Relaxed structures from a DFT study of the recoil ejection of F from the surface of initially bare Si(100), with buckled dimers (p(2×2)), then modified (added F: 3.4 per nm²)

They can include metastable forms, forms that only their symmetry keeps from distorting, and reference structures, such as a clean host or a free molecule. Many lattices were held, and may come from another functional. Learned potentials proposed many of the starting structures, and made any amorphous part.

A slab (4 F, 16 H and 56 Si atoms), relaxed in r2SCAN with the first 32 atoms held:
76
Lattice="10.8715 0 0 0 10.8715 0 0 0 24.4" pbc="T T F"
H 0.814 0.797 2.007
H 6.227 0.815 2
H 1.92 1.904 2.007
H 7.338 1.927 2
H 3.515 3.532 2.007
H 8.969 3.509 2
H 4.622 4.638 2.007
H 10.08 4.62 2
H 6.25 6.233 2.007
H 0.791 6.251 2
H 7.356 7.339 2.007
H 1.903 7.362 2
H 3.533 8.945 2
H 8.951 8.968 2.007
H 4.644 10.056 2
H 10.057 10.074 2.007
Si 0 0 2.928
Si 5.436 0 2.928
Si 2.718 2.718 2.928
Si 8.154 2.718 2.928
Si 0 5.436 2.928
Si 5.436 5.436 2.928
Si 2.718 8.154 2.928
Si 8.154 8.154 2.928
Si 4.077 1.359 4.287
Si 9.513 1.359 4.287
Si 1.359 4.077 4.287
Si 6.795 4.077 4.287
Si 4.077 6.795 4.287
Si 9.513 6.795 4.287
Si 1.359 9.513 4.287
Si 6.795 9.513 4.287
Si 2.689 0.038 5.642
Si 0.007 2.71 5.646
Si 5.416 2.733 5.644
Si 2.756 5.404 5.644
Si 8.116 5.468 5.644
Si 5.456 8.138 5.644
Si 10.865 8.161 5.646
Si 8.182 10.834 5.642
Si 6.792 1.337 6.909
Si 9.486 4.086 6.926
Si 1.385 6.785 6.926
Si 4.079 9.534 6.909
Si 1.352 1.381 7.079
Si 4.093 4.074 7.093
Si 6.779 6.798 7.093
Si 9.52 9.491 7.079
Si 8.111 2.721 8.236
Si 2.761 8.149 8.236
Si 5.435 0 8.253
Si 0 5.435 8.252
Si 0 0 8.456
Si 2.705 2.736 8.49
Si 5.436 5.435 8.512
Si 8.167 8.135 8.49
Si 4.132 1.303 9.731
Si 9.431 1.404 9.711
Si 1.442 9.468 9.711
Si 6.741 9.568 9.73
Si 6.908 4.042 9.761
Si 1.371 4.233 9.783
Si 9.501 6.638 9.783
Si 3.964 6.829 9.761
Si 10.168 3.472 10.501
Si 0.706 7.399 10.498
Si 7.622 0.522 10.929
Si 5.929 2.245 10.923
Si 4.944 8.626 10.923
Si 3.251 10.349 10.931
Si 8.559 4.988 11.204
Si 2.314 5.883 11.203
F 8.044 0.135 12.439
F 5.529 2.611 12.444
F 5.343 8.259 12.443
F 2.83 10.732 12.441
